Relaxed point defects in SnBi2S4 (R-3m)

Each is one defect in a periodic cell, named by the atoms that it adds and removes. Nearby atoms may have rearranged, and its site needn't be the most stable one. Unless it was free, the lattice is the bulk crystal's, which may come from another functional.

One Bi vacancy (Bi17S36Sn9, net moment 1 μB), relaxed in r2SCAN:
62
Lattice="6.0813 10.5332 0 -12.1626 0 0 -20.2711 -9.3628 13.0558" pbc="T T T"
Sn -12.14 -0.013 0.023
Sn -1.996 3.559 0.021
Sn -4.035 7.032 0.009
Sn -2.026 10.512 0.009
Sn 2.001 10.483 0.021
S -10.114 1.45 1.416
S 0.11 4.636 1.448
S -8.269 4.774 1.408
S -6.313 8.034 1.416
S 2.121 8.12 1.448
S -6.068 1.123 1.639
S -4.006 4.693 1.639
S -1.963 8.155 1.583
S -1.986 1.147 1.684
Bi -14.093 -1.105 3.626
Bi -6.171 -1.113 3.614
Bi -12.171 2.224 3.626
Bi -8.072 2.245 3.622
Bi -4.02 2.321 3.575
Bi -10.129 5.848 3.627
Bi -5.98 5.869 3.622
Bi -2.121 5.9 3.614
S -16.202 0.004 4.949
S -12.207 0.026 4.947
S -14.186 3.496 4.949
S -6.056 3.496 4.947
S -18.255 -3.504 4.981
S -14.167 -3.547 4.974
S -8.007 0.069 4.964
S -10.093 3.509 4.974
S -4.063 6.9 4.964
S -16.227 -2.321 8.023
S -12.167 -2.322 8.029
S -10.154 1.165 8.029
S -12.185 4.681 8.023
S -8.094 4.673 8.009
S -20.259 -2.348 8.056
S -18.167 1.224 8.097
S -14.261 1.212 8.09
S -16.225 4.588 8.097
Bi -16.217 -4.681 9.4
Bi -22.318 -1.159 9.444
Bi -14.179 -1.19 9.446
Bi -12.14 2.341 9.446
Bi -24.343 -4.7 9.459
Bi -20.258 -4.678 9.468
Bi -18.24 -1.184 9.468
Bi -16.223 2.344 9.503
Bi -20.263 2.365 9.459
S -24.442 -6.954 11.27
S -22.338 -3.557 11.293
S -18.145 -3.568 11.329
S -24.332 0.004 11.301
S -20.252 0.057 11.293
S -28.456 -6.935 11.374
S -20.075 -6.889 11.436
S -26.466 -3.488 11.374
S -16.234 -0.236 11.436
Sn -26.336 -5.861 12.983
Sn -18.242 -5.801 13.011
Sn -16.26 -2.367 13.011
Sn -20.339 -2.302 13.054
